Relaxed structures from a DFT study of one Li atom on free-standing monolayer 1H-NbS2 with two S vacancies, one in each face and as close as they can be

They can include metastable forms and reference structures, such as a clean host or a free molecule. Learned potentials proposed many of the starting structures, and made any amorphous part.

A slab (LiNb16S30), relaxed in rev-vdW-DF2:
47
Lattice="13.3287 0 0 -6.6643 11.543 0 0 0 17" pbc="T T F"
S 6.702 0.034 6.201
S 3.303 0.057 6.243
S -1.63 2.837 6.245
S 1.696 2.84 6.242
S 8.383 2.906 6.246
S -3.302 5.791 6.201
S 0.033 5.785 6.242
S 3.375 5.789 6.207
S -5.022 8.722 6.245
S -1.638 8.684 6.237
S 10.103 0.07 6.252
S 5.02 2.902 6.257
S 6.705 5.81 6.251
S 1.702 8.682 6.255
S 5.107 8.719 6.253
Nb 1.661 0.96 7.782
Nb 5.086 0.964 7.799
Nb 8.321 0.977 7.793
Nb 11.749 0.989 7.797
Nb 0.034 3.841 7.792
Nb 3.373 3.91 7.799
Nb 6.718 3.867 7.802
Nb 10.02 3.919 7.803
Nb -1.662 6.742 7.793
Nb 1.73 6.723 7.79
Nb 5.006 6.719 7.792
Nb 8.41 6.721 7.802
Nb -3.311 9.656 7.792
Nb 0.021 9.684 7.789
Nb 3.4 9.663 7.762
Nb 6.73 9.685 7.796
S 3.289 0.057 9.341
S 1.689 2.827 9.343
S 5.016 2.899 9.345
S 0.037 5.783 9.346
S 6.702 0.029 9.396
S 10.096 0.048 9.359
S -1.621 2.83 9.354
S 8.382 2.899 9.356
S -3.295 5.796 9.4
S 3.371 5.791 9.39
S 6.7 5.813 9.35
S -5.023 8.734 9.352
S -1.637 8.69 9.35
S 1.706 8.683 9.351
S 5.086 8.724 9.356
Li 3.349 9.633 10.799

A slab (LiNb16S30), relaxed in rev-vdW-DF2:
47
Lattice="13.3287 0 0 -6.6643 11.543 0 0 0 17" pbc="T T F"
S 6.662 0.045 6.214
S -3.338 5.809 6.223
S 3.333 5.811 6.23
S 3.265 0.07 6.267
S 10.056 0.074 6.267
S 11.665 2.85 6.263
S 1.655 2.852 6.263
S 4.977 2.917 6.266
S 8.346 2.917 6.262
S -0.003 5.807 6.268
S 6.661 5.822 6.295
S -1.674 8.706 6.262
S 1.668 8.708 6.266
S 5.053 8.743 6.282
S 8.268 8.744 6.282
Nb 1.636 0.978 7.812
Nb 5.055 0.984 7.815
Nb 8.272 0.988 7.815
Nb 11.689 0.979 7.814
Nb -0.004 3.859 7.814
Nb 3.34 3.925 7.816
Nb 6.671 3.853 7.817
Nb 9.986 3.926 7.817
Nb 4.951 6.75 7.814
Nb 8.383 6.742 7.813
Nb -1.699 6.768 7.816
Nb 1.695 6.769 7.817
Nb -3.339 9.673 7.817
Nb -0.004 9.698 7.817
Nb 3.341 9.681 7.818
Nb 6.663 9.711 7.808
S 6.662 0.045 9.42
S 3.263 0.075 9.365
S 10.058 0.079 9.367
S 11.667 2.849 9.367
S 1.653 2.85 9.366
S 4.975 2.91 9.37
S 8.348 2.91 9.373
S -3.334 5.808 9.415
S -0.003 5.806 9.366
S 3.329 5.809 9.409
S 6.663 5.795 9.375
S -1.669 8.706 9.378
S 1.663 8.709 9.374
S -5.044 8.763 9.387
S 5.038 8.764 9.389
Li 6.661 7.68 10.786

A slab (LiNb16S30), relaxed in rev-vdW-DF2:
47
Lattice="13.3287 0 0 -6.6643 11.543 0 0 0 17" pbc="T T F"
Li 5.193 10.652 6.22
S 4.673 8.412 7.043
S 3.304 11.539 7.259
S 1.688 2.769 7.436
S 5.064 2.893 7.442
S 11.652 2.889 7.396
S 8.35 2.957 7.433
S 3.277 5.612 7.429
S 1.598 8.573 7.388
S 0.047 11.533 7.433
S -0.045 5.702 7.495
S 6.872 6.27 7.478
S -1.672 8.57 7.53
S -3.248 11.438 7.482
S -3.358 5.814 7.65
S 6.757 11.207 8.025
Nb 6.579 8.783 8.477
Nb 3.347 9.557 8.817
Nb 8.389 0.994 8.946
Nb 11.557 0.988 8.874
Nb 5.073 0.968 9.012
Nb 3.359 3.731 9.023
Nb 0.029 3.755 9.019
Nb 6.704 3.873 9.015
Nb 4.882 6.584 8.958
Nb 1.657 6.662 9.001
Nb 0.066 9.608 9.006
Nb 1.895 0.994 9.054
Nb 10.013 3.772 9.064
Nb -1.63 6.684 9.147
Nb -2.999 9.694 9.201
Nb 8.332 6.49 9.42
S -4.959 8.758 10.129
S 5.063 8.627 10.308
S 3.427 11.449 10.441
S 6.782 0.014 10.532
S 1.777 8.64 10.495
S 11.718 2.727 10.56
S 1.676 2.805 10.625
S 8.338 2.836 10.577
S 5.076 2.865 10.567
S 0.069 5.665 10.615
S 3.307 5.69 10.573
S 3.447 0.056 10.697
S 6.552 5.652 10.732
S -1.488 8.643 10.726
S -3.189 5.647 10.78

A slab (LiNb16S30), relaxed in rev-vdW-DF2:
47
Lattice="13.3287 0 0 -6.6643 11.543 0 0 0 17" pbc="T T F"
Li 4.99 10.561 6.181
S 5.067 8.558 7.511
S -6.583 11.518 7.458
S 3.332 11.525 7.536
S 1.729 2.818 7.562
S 5.034 2.828 7.638
S 8.367 2.819 7.601
S 11.691 2.822 7.594
S 0.017 5.73 7.6
S 3.403 5.715 7.589
S 6.714 5.733 7.64
S 10.022 5.718 7.627
S -1.659 8.581 7.593
S 1.671 8.593 7.585
S -3.313 11.482 7.562
S 0.03 11.501 7.558
Nb 1.689 0.914 9.102
Nb 11.721 0.852 9.106
Nb 0.056 3.775 9.123
Nb 1.728 6.664 9.149
Nb 0.014 9.618 9.144
Nb 3.36 9.582 9.093
Nb 6.47 9.721 9.077
Nb 5.059 0.866 9.163
Nb 8.332 0.884 9.164
Nb 3.355 3.819 9.174
Nb 6.736 3.774 9.196
Nb 9.993 3.761 9.183
Nb -1.64 6.669 9.195
Nb 5.037 6.681 9.187
Nb -3.1 9.675 9.203
Nb 8.388 6.422 9.284
S 8.3 8.647 10.15
S 3.321 0.007 10.737
S 11.739 2.732 10.683
S 1.68 2.751 10.701
S 5.026 2.811 10.711
S 0.043 5.691 10.712
S 3.377 5.728 10.74
S 1.71 8.619 10.67
S 5.033 8.714 10.707
S 0.042 11.488 10.748
S 3.409 11.495 10.665
S 8.375 2.778 10.756
S -3.255 5.645 10.819
S 6.655 5.673 10.807
S -1.601 8.609 10.775

A slab (LiNb16S30), relaxed in rev-vdW-DF2:
47
Lattice="13.3287 0 0 -6.6643 11.543 0 0 0 17" pbc="T T F"
S 6.661 0.005 6.22
S 3.331 5.772 6.218
S 9.991 5.772 6.22
S 3.257 0.032 6.26
S 10.06 0.034 6.278
S 1.657 2.818 6.261
S 11.665 2.814 6.278
S 4.976 2.876 6.261
S 8.334 2.884 6.288
S 0.002 5.763 6.26
S 6.662 5.795 6.261
S -1.673 8.662 6.26
S 1.675 8.661 6.26
S 5.053 8.699 6.261
S 8.265 8.706 6.26
Nb 1.63 0.947 7.809
Nb 5.042 0.949 7.812
Nb 8.28 0.938 7.811
Nb 11.704 0.938 7.803
Nb 0.006 3.829 7.813
Nb 3.342 3.899 7.81
Nb 6.643 3.86 7.812
Nb 9.992 3.904 7.811
Nb -1.687 6.71 7.813
Nb 1.693 6.718 7.814
Nb 4.958 6.699 7.81
Nb 8.363 6.702 7.812
Nb -3.347 9.628 7.811
Nb 0.01 9.649 7.813
Nb 3.351 9.623 7.813
Nb 6.659 9.658 7.809
S 3.256 0.031 9.361
S 6.659 0.002 9.411
S 10.07 0.008 9.383
S 1.66 2.814 9.362
S 11.692 2.818 9.383
S 4.971 2.878 9.365
S 8.311 2.897 9.375
S 0.005 5.766 9.371
S 3.332 5.772 9.407
S 6.658 5.799 9.365
S 9.992 5.776 9.411
S -1.674 8.662 9.365
S 1.673 8.656 9.371
S 5.058 8.699 9.362
S 8.265 8.707 9.361
Li 9.946 1.954 10.782

A slab (LiNb16S30), relaxed in rev-vdW-DF2:
47
Lattice="13.3287 0 0 -6.6643 11.543 0 0 0 17" pbc="T T F"
S -3.266 5.698 6.225
S 6.65 5.715 6.192
S 4.985 8.594 6.203
S 3.368 11.537 6.242
S -1.604 2.802 6.326
S 8.365 2.844 6.294
S 3.303 5.673 6.288
S 1.606 8.59 6.314
S -0.01 11.5 6.312
S 4.977 2.844 6.366
S -0.01 5.695 6.358
S -1.765 8.668 6.44
S 1.636 2.639 6.518
S -3.439 11.541 6.582
S 8.293 8.705 6.663
Nb 8.37 6.505 7.712
Nb 8.334 0.924 7.826
Nb 11.691 0.882 7.775
Nb 6.712 3.843 7.842
Nb 10.005 3.841 7.848
Nb 4.977 6.678 7.789
Nb 3.324 9.587 7.775
Nb 6.427 9.781 7.788
Nb 3.339 3.844 7.937
Nb 1.682 6.646 7.888
Nb -1.663 6.684 7.913
Nb -0.008 9.624 7.914
Nb 5.097 0.95 7.95
Nb 0.036 3.796 7.962
Nb -3.263 9.719 8.177
Nb 1.691 0.906 8.295
S 5.02 8.644 9.35
S 11.699 2.756 9.437
S 8.344 2.865 9.415
S 6.699 5.825 9.359
S 9.959 5.756 9.432
S 1.709 8.625 9.4
S 3.438 11.485 9.377
S 5.069 2.929 9.455
S 0.009 5.751 9.491
S 3.396 5.782 9.459
S -5.392 10.171 9.549
S 0.114 11.525 9.485
S 1.719 2.883 9.623
S -1.619 8.596 9.555
S 3.611 0.13 9.697
Li 9.952 1.86 10.808

A slab (LiNb16S30), relaxed in rev-vdW-DF2:
47
Lattice="13.3287 0 0 -6.6643 11.543 0 0 0 17" pbc="T T F"
S 4.708 8.61 6.582
S 9.927 0.006 6.804
S 8.224 2.877 6.787
S 6.64 5.827 6.795
S -3.433 6.022 6.78
S -4.88 8.866 6.759
S 4.962 2.898 6.949
S 3.185 5.763 6.89
S 1.5 8.606 6.931
S 6.615 0.063 6.96
S -1.719 8.757 7.007
S -0.124 5.647 7.098
S 3.188 0.144 7.153
S 1.588 2.854 7.181
S 11.479 2.759 7.797
Nb 6.459 9.417 7.931
Nb 9.705 4.117 8.176
Nb 4.957 6.764 8.302
Nb 3.175 9.743 8.323
Nb 8.38 0.945 8.437
Nb 6.6 3.968 8.427
Nb 8.189 6.932 8.386
Nb 3.371 3.94 8.545
Nb 1.6 6.716 8.533
Nb -1.754 6.808 8.531
Nb -0.045 9.709 8.544
Nb 5.034 1.032 8.583
Nb -3.37 9.717 8.598
Nb 0.118 3.828 8.828
Nb 1.767 1.127 8.922
S 4.895 8.653 9.817
S 8.406 2.964 9.945
S 6.612 5.898 9.944
S 7.97 9.068 9.946
S 3.37 5.906 10.026
S 9.833 5.869 9.956
S 1.655 8.699 10.02
S 6.758 0.094 10.09
S -0.343 1.596 10.082
S 5.098 2.993 10.086
S -1.708 8.731 10.119
Nb 5.886 10.837 10.059
S -0.12 5.841 10.19
S 3.418 11.416 10.185
S 3.433 0.097 10.268
Li 10.631 2.162 10.418
S 1.97 3.16 10.353

A slab (LiNb16S30), relaxed in rev-vdW-DF2:
47
Lattice="13.3287 0 0 -6.6643 11.543 0 0 0 17" pbc="T T F"
S 4.712 8.572 6.603
S 3.058 11.466 6.657
S -4.869 8.816 6.801
S 8.261 2.909 6.861
S 3.214 5.749 6.946
S 6.645 5.806 6.871
S 9.87 5.965 6.867
S 1.472 8.594 6.933
S 6.565 0.067 6.982
S 4.966 2.909 7.024
S -1.737 8.736 7.031
S -0.106 5.707 7.105
S 3.174 0.134 7.179
S 1.625 2.877 7.193
S 11.589 2.972 7.449
Li 11.511 0.721 7.839
Nb 6.47 9.36 7.952
Nb 9.774 4.086 8.338
Nb 3.167 9.688 8.303
Nb 8.365 0.957 8.447
Nb 4.964 6.763 8.376
Nb 6.629 3.959 8.504
Nb 8.205 6.897 8.46
Nb 5.019 1.023 8.627
Nb 3.359 3.941 8.618
Nb 1.619 6.727 8.56
Nb -1.763 6.79 8.574
Nb -3.37 9.703 8.627
Nb -0.07 9.701 8.554
Nb 0.118 3.875 8.807
Nb 1.756 1.141 8.937
S -0.43 1.634 9.923
S 4.885 8.693 9.869
S 8.418 2.923 9.988
S 6.613 5.888 10.021
S 1.674 8.724 10.027
S 7.981 9.058 9.987
S 3.495 11.518 9.967
S 6.751 0.082 10.11
S 5.092 2.976 10.141
S 3.369 5.91 10.088
S 9.845 5.869 10.055
Nb 5.942 10.863 10.057
S -0.097 5.859 10.206
S -1.709 8.728 10.151
S 3.396 0.082 10.297
S 1.91 3.142 10.397

A slab (LiNb16S30), relaxed in rev-vdW-DF2:
47
Lattice="13.3287 0 0 -6.6643 11.543 0 0 0 17" pbc="T T F"
Li 10.053 2.055 6.276
S 8.222 2.962 7.396
S 3.308 11.511 7.432
S 3.258 0.056 7.522
S 6.606 0.055 7.497
S 1.66 2.933 7.488
S 4.966 2.975 7.505
S -0.006 5.848 7.472
S -3.386 5.864 7.465
S 3.313 5.855 7.527
S 6.618 5.858 7.454
S -1.733 8.727 7.52
S 1.643 8.704 7.536
S 4.951 8.726 7.513
S 8.262 8.759 7.537
S -1.639 2.937 7.843
Nb 8.279 1.034 9.018
Nb 6.64 3.975 9.041
Nb 9.802 3.958 8.995
Nb -1.696 6.772 9.047
Nb 11.385 0.892 9.118
Nb 4.946 1.062 9.063
Nb 3.302 3.925 9.077
Nb 0.155 4.029 9.076
Nb 1.628 6.769 9.095
Nb 4.999 6.784 9.076
Nb 8.24 6.761 9.06
Nb 6.579 9.506 9.143
Nb -3.381 9.696 9.114
Nb -0.04 9.676 9.074
Nb 3.307 9.673 9.105
Nb 1.856 1.158 9.161
S -0.004 0.099 10.212
S 6.637 0.083 10.597
S 8.289 2.943 10.592
S 5.002 2.98 10.612
S 9.972 5.78 10.598
S 3.328 5.85 10.631
S -1.709 8.691 10.635
S 1.634 8.714 10.64
S 3.359 0.075 10.713
S 9.879 0.118 10.704
S 1.671 3.027 10.724
S -0.062 5.825 10.667
S 6.637 5.822 10.659
S 4.941 8.678 10.706
S 8.298 8.671 10.672

A slab (LiNb16S30), relaxed in rev-vdW-DF2:
47
Lattice="13.3287 0 0 -6.6643 11.543 0 0 0 17" pbc="T T F"
Li 9.997 3.81 6.207
S 3.26 0.033 7.645
S 6.663 0.003 7.603
S 10.068 0.035 7.643
S 1.657 2.819 7.649
S 11.676 2.82 7.639
S 4.979 2.877 7.645
S 8.329 2.881 7.649
S -3.332 5.778 7.602
S 0.004 5.763 7.64
S 3.333 5.773 7.605
S 6.663 5.793 7.645
S -1.671 8.663 7.646
S 1.679 8.664 7.639
S 5.056 8.707 7.65
S 8.265 8.709 7.652
Nb 1.641 0.947 9.198
Nb 5.043 0.95 9.199
Nb 8.289 0.926 9.201
Nb 11.675 0.931 9.209
Nb 0.004 3.827 9.206
Nb 3.348 3.897 9.2
Nb 6.646 3.858 9.204
Nb 9.994 3.884 9.237
Nb -1.676 6.719 9.204
Nb 1.691 6.726 9.194
Nb 4.963 6.706 9.195
Nb 8.351 6.71 9.204
Nb -3.346 9.63 9.201
Nb 3.35 9.639 9.2
Nb 0.014 9.65 9.199
Nb 6.658 9.662 9.204
S 8.329 2.874 10.739
S 6.661 5.796 10.749
S 5.052 8.701 10.749
S 3.259 0.034 10.752
S 6.66 0.002 10.793
S 10.061 0.034 10.759
S 1.66 2.815 10.75
S 11.671 2.811 10.754
S 4.976 2.873 10.755
S -3.336 5.781 10.784
S 0.005 5.765 10.751
S 3.332 5.774 10.786
S -1.673 8.666 10.752
S 1.676 8.662 10.752
S 8.266 8.71 10.752

A slab (LiNb16S30), relaxed in rev-vdW-DF2:
47
Lattice="13.3287 0 0 -6.6643 11.543 0 0 0 17" pbc="T T F"
S -4.586 8.471 6.548
S 4.895 8.816 6.747
S 6.687 5.795 6.822
S 5.109 2.833 6.922
S -3.126 5.709 6.925
S 3.432 5.982 6.856
S -1.463 8.623 6.939
S 6.687 0.049 7.007
S 8.399 2.888 6.995
S 1.735 8.753 7.042
S 10.204 0.165 7.225
S 0.122 5.625 7.189
S -1.546 2.836 7.31
S -4.967 11.382 7.594
Nb 6.94 9.385 7.786
S 1.837 2.877 7.969
Nb 3.668 4.145 8.337
Nb 8.411 6.691 8.311
Nb -3.153 9.636 8.335
Nb 5.154 6.904 8.413
Nb 6.771 3.947 8.488
Nb 5.096 0.967 8.593
Nb 8.311 1.041 8.624
Nb 9.952 3.949 8.615
Nb -1.598 6.735 8.584
Nb 1.744 6.829 8.591
Nb 0.048 9.701 8.587
Nb 3.368 9.718 8.625
Nb -0.135 3.869 8.992
Nb 11.607 1.134 9.053
S -4.882 8.66 9.785
S 5.461 9.221 9.848
Nb -5.646 10.981 9.853
S 3.515 5.931 10.045
S 6.739 5.926 9.981
S 4.984 2.976 10.088
S -3.354 5.918 10.085
S -1.669 8.718 10.064
S 6.645 0.085 10.186
S 8.246 2.969 10.161
S 1.743 8.749 10.174
S -3.261 11.443 10.188
S 9.894 0.092 10.326
S 0.11 5.903 10.288
S 0.335 1.654 10.353
Li 2.703 2.155 10.443
S 11.316 3.169 10.452

A slab (LiNb16S30), relaxed in rev-vdW-DF2:
47
Lattice="13.3287 0 0 -6.6643 11.543 0 0 0 17" pbc="T T F"
Li -5.519 10.853 6.402
S 5.081 2.925 7.246
S 3.4 5.904 7.25
S 3.269 0.024 7.345
S 6.686 0.054 7.312
S -1.639 2.877 7.331
S 8.379 2.952 7.339
S -3.301 5.848 7.319
S 0.016 5.852 7.282
S 6.724 5.873 7.304
S 1.73 8.73 7.335
S 10.126 0.06 7.354
S -4.984 8.748 7.375
S -1.652 8.724 7.377
S 5.123 8.826 7.417
S 1.666 2.833 7.975
Nb 3.577 4.047 8.779
Nb 5.031 1.026 8.87
Nb 8.36 0.992 8.869
Nb 6.68 3.958 8.854
Nb 10.051 3.953 8.886
Nb -0.159 4.059 8.889
Nb -1.648 6.768 8.915
Nb 1.707 6.787 8.871
Nb 5.075 6.765 8.9
Nb 8.378 6.774 8.905
Nb 0.053 9.686 8.903
Nb 3.364 9.679 8.947
Nb 11.677 1.022 8.959
Nb -3.3 9.661 8.972
Nb 1.706 0.728 9.112
Nb 6.778 9.69 9.058
S 6.693 0.082 10.447
S 5.016 2.942 10.417
S 8.357 2.948 10.4
S 3.358 5.809 10.441
S 10.025 0.087 10.49
S -1.629 2.937 10.494
S -3.301 5.824 10.483
S 0.061 5.841 10.491
S 6.709 5.832 10.469
S -4.937 8.665 10.535
S -1.604 8.7 10.474
S 1.693 8.69 10.473
S 5.024 8.699 10.497
S -0.033 0.083 10.598
S 3.436 0.059 10.559

A slab (LiNb16S30), relaxed in rev-vdW-DF2:
47
Lattice="13.3287 0 0 -6.6643 11.543 0 0 0 17" pbc="T T F"
S 4.959 8.521 6.44
S -6.616 11.518 6.398
S 1.702 2.8 6.523
S 8.331 2.801 6.539
S 11.657 2.828 6.509
S -0.01 5.713 6.535
S -1.666 8.554 6.522
S 1.639 8.562 6.531
S -3.339 11.462 6.518
S -0.001 11.476 6.521
S 3.278 11.474 6.467
S 5.01 2.812 6.61
S 3.364 5.691 6.556
S 6.677 5.717 6.592
S 9.989 5.711 6.569
Nb 11.638 0.822 7.948
Nb 6.409 9.689 7.877
Nb 1.67 0.899 8.047
Nb 3.319 9.563 8.027
Nb 5.03 0.839 8.124
Nb 8.311 0.879 8.1
Nb 9.961 3.743 8.11
Nb 0.008 3.775 8.062
Nb 3.321 3.8 8.14
Nb -1.658 6.647 8.136
Nb 1.676 6.643 8.103
Nb 5.011 6.66 8.137
Nb -3.095 9.628 8.13
Nb -0.008 9.575 8.092
Nb 6.724 3.767 8.153
Nb 8.369 6.404 8.233
S 8.24 8.671 9.016
S 1.631 2.729 9.649
S 11.723 2.676 9.595
S 1.688 8.595 9.628
S 3.374 11.469 9.628
S 5.003 2.793 9.667
S 8.358 2.764 9.701
S 0.007 5.664 9.672
S 3.344 5.714 9.698
S -1.631 8.586 9.729
S 5.018 8.69 9.65
S -3.387 11.511 9.679
S 0.024 11.464 9.691
S 10.048 5.627 9.761
S 6.625 5.668 9.76
Li 5.46 10.877 10.602

A slab (LiNb16S30), relaxed in rev-vdW-DF2:
47
Lattice="13.3287 0 0 -6.6643 11.543 0 0 0 17" pbc="T T F"
S 3.417 0.005 6.223
S 6.686 5.668 6.191
S 10.049 5.669 6.239
S -1.564 8.618 6.222
S 4.958 8.639 6.195
S -1.603 2.784 6.32
S 1.689 2.823 6.258
S 5.073 2.839 6.277
S 8.387 2.815 6.273
S 0.037 5.689 6.28
S 3.37 5.705 6.262
S 1.706 8.615 6.306
S 0.089 11.513 6.311
S 3.36 11.468 6.309
S -4.918 8.665 6.752
Nb 5.065 0.932 7.848
Nb 3.392 3.777 7.82
Nb 6.739 3.787 7.828
Nb 10.005 3.772 7.847
Nb 8.311 6.5 7.752
Nb -1.637 6.688 7.807
Nb 1.707 6.673 7.837
Nb 5.042 6.652 7.8
Nb 6.41 9.382 7.845
Nb -3.046 9.696 7.801
Nb 11.537 0.941 7.894
Nb 8.387 0.953 7.874
Nb 1.933 1.054 7.872
Nb 0.062 3.784 7.867
Nb 0.041 9.587 7.861
Nb 3.361 9.561 7.882
S -6.552 11.473 8.936
S 5.066 2.86 9.394
S 0.024 5.723 9.398
S 3.388 5.704 9.377
S 6.694 5.725 9.391
S 10.001 5.758 9.37
S -1.639 8.581 9.417
S 1.696 8.585 9.419
S 0.066 11.51 9.417
S -1.619 2.861 9.459
S 1.757 2.866 9.458
S 8.343 2.872 9.467
S 5.03 8.496 9.492
S 3.348 11.449 9.505
S -3.227 11.483 9.457
Li 10.017 1.895 10.809

A slab (LiNb16S30), relaxed in rev-vdW-DF2:
47
Lattice="13.3287 0 0 -6.6643 11.543 0 0 0 17" pbc="T T F"
S 4.59 8.468 6.541
S 6.606 5.776 6.738
S 8.193 2.815 6.832
S -3.391 5.965 6.752
S -4.906 8.83 6.848
S 3.135 5.683 6.915
S 1.449 8.585 6.915
S 6.616 0.008 6.974
S 4.911 2.881 6.965
S -1.761 8.754 7.04
S -0.085 5.572 7.165
S 3.148 0.138 7.256
S 1.559 2.712 7.365
S 4.816 11.407 7.523
Nb 6.329 9.475 7.79
S 11.526 2.896 7.889
Nb 9.656 4.104 8.217
Nb 4.926 6.695 8.289
Nb 8.185 6.806 8.286
Nb 3.118 9.6 8.329
Nb 6.56 3.931 8.429
Nb 8.212 0.948 8.523
Nb -1.73 6.791 8.536
Nb 5.024 1.049 8.609
Nb 3.378 3.924 8.612
Nb 1.617 6.708 8.565
Nb -0.051 9.669 8.565
Nb -3.333 9.738 8.688
Nb 0.166 3.823 9
Nb 1.7 0.985 9.153
S 4.904 8.687 9.772
S -5.55 9.973 9.833
Nb 5.495 11.077 9.793
S 6.629 5.937 9.918
S 9.821 5.879 9.947
S 8.341 2.967 9.999
S 6.696 0.068 10.142
S 5.12 3 10.138
S 3.372 5.906 10.07
S 1.661 8.684 10.061
S -1.708 8.695 10.158
S 3.14 11.437 10.183
S -0.099 5.877 10.256
S 3.583 0.112 10.369
S -0.394 1.707 10.364
Li 10.571 2.171 10.398
S 2.044 3.096 10.459

A slab (LiNb16S30), relaxed in rev-vdW-DF2:
47
Lattice="13.3287 0 0 -6.6643 11.543 0 0 0 17" pbc="T T F"
Li -0.07 3.935 6.146
S 11.582 2.924 7.529
S 6.533 0.01 7.625
S 1.549 2.896 7.609
S 4.9 2.917 7.6
S 8.219 2.922 7.589
S -0.078 5.795 7.619
S 6.572 5.777 7.634
S 9.885 5.782 7.632
S -1.785 8.688 7.646
S 1.604 8.681 7.639
S -3.466 11.539 7.633
S 3.253 11.531 7.559
S 3.24 5.791 7.675
S 4.91 8.703 7.676
S 8.223 8.679 7.661
Nb 8.231 1.005 9.129
Nb 11.305 1.108 9.107
Nb 9.899 3.811 9.143
Nb 4.881 1.03 9.18
Nb 3.261 3.833 9.204
Nb 6.548 3.849 9.199
Nb -0.112 3.872 9.191
Nb -1.777 6.745 9.178
Nb 4.946 6.745 9.229
Nb 8.189 6.727 9.219
Nb 1.574 6.784 9.224
Nb -3.447 9.626 9.235
Nb -0.074 9.633 9.195
Nb 3.242 9.654 9.233
Nb 1.763 1.059 9.255
Nb 6.59 9.384 9.316
S 13.15 0.067 10.19
S 6.571 0.041 10.713
S 8.266 2.908 10.722
S -0.116 5.734 10.739
S 9.929 5.692 10.729
S 3.265 0.032 10.821
S 9.89 0.134 10.773
S 4.911 2.905 10.782
S 1.53 2.96 10.778
S 6.575 5.741 10.792
S 3.241 5.773 10.75
S 4.858 8.641 10.844
S -1.759 8.658 10.758
S 1.576 8.694 10.785
S 8.272 8.608 10.854

A slab (Nb16S30), relaxed in rev-vdW-DF2:
46
Lattice="13.3287 0 0 -6.6643 11.543 0 0 0 17" pbc="T T F"
S 6.7 0.028 6.905
S 3.295 0.054 6.949
S 10.101 0.056 6.941
S -1.625 2.835 6.944
S 1.691 2.837 6.949
S 8.382 2.901 6.948
S -3.299 5.795 6.904
S 0.038 5.785 6.942
S 3.37 5.794 6.911
S 6.701 5.816 6.948
S -5.023 8.728 6.948
S -1.636 8.685 6.944
S 1.712 8.684 6.941
S 5.091 8.727 6.946
S 5.019 2.899 6.952
Nb 1.673 0.966 8.5
Nb 5.083 0.966 8.5
Nb 8.333 0.967 8.498
Nb 11.72 0.978 8.498
Nb 0.03 3.849 8.5
Nb 3.379 3.909 8.5
Nb 6.715 3.87 8.5
Nb 10.028 3.919 8.5
Nb -1.648 6.737 8.5
Nb 1.725 6.742 8.498
Nb 5.008 6.729 8.498
Nb 8.407 6.723 8.5
Nb -3.306 9.648 8.5
Nb 0.045 9.667 8.498
Nb 3.387 9.662 8.497
Nb 6.705 9.673 8.498
S 3.295 0.054 10.05
S 5.019 2.9 10.047
S 8.382 2.9 10.05
S 5.09 8.727 10.048
S 6.701 0.027 10.092
S 10.101 0.054 10.053
S -1.624 2.834 10.054
S 1.691 2.837 10.05
S -3.299 5.796 10.096
S 0.039 5.785 10.056
S 3.371 5.796 10.086
S 6.7 5.817 10.05
S -5.024 8.729 10.05
S -1.635 8.685 10.054
S 1.713 8.684 10.054
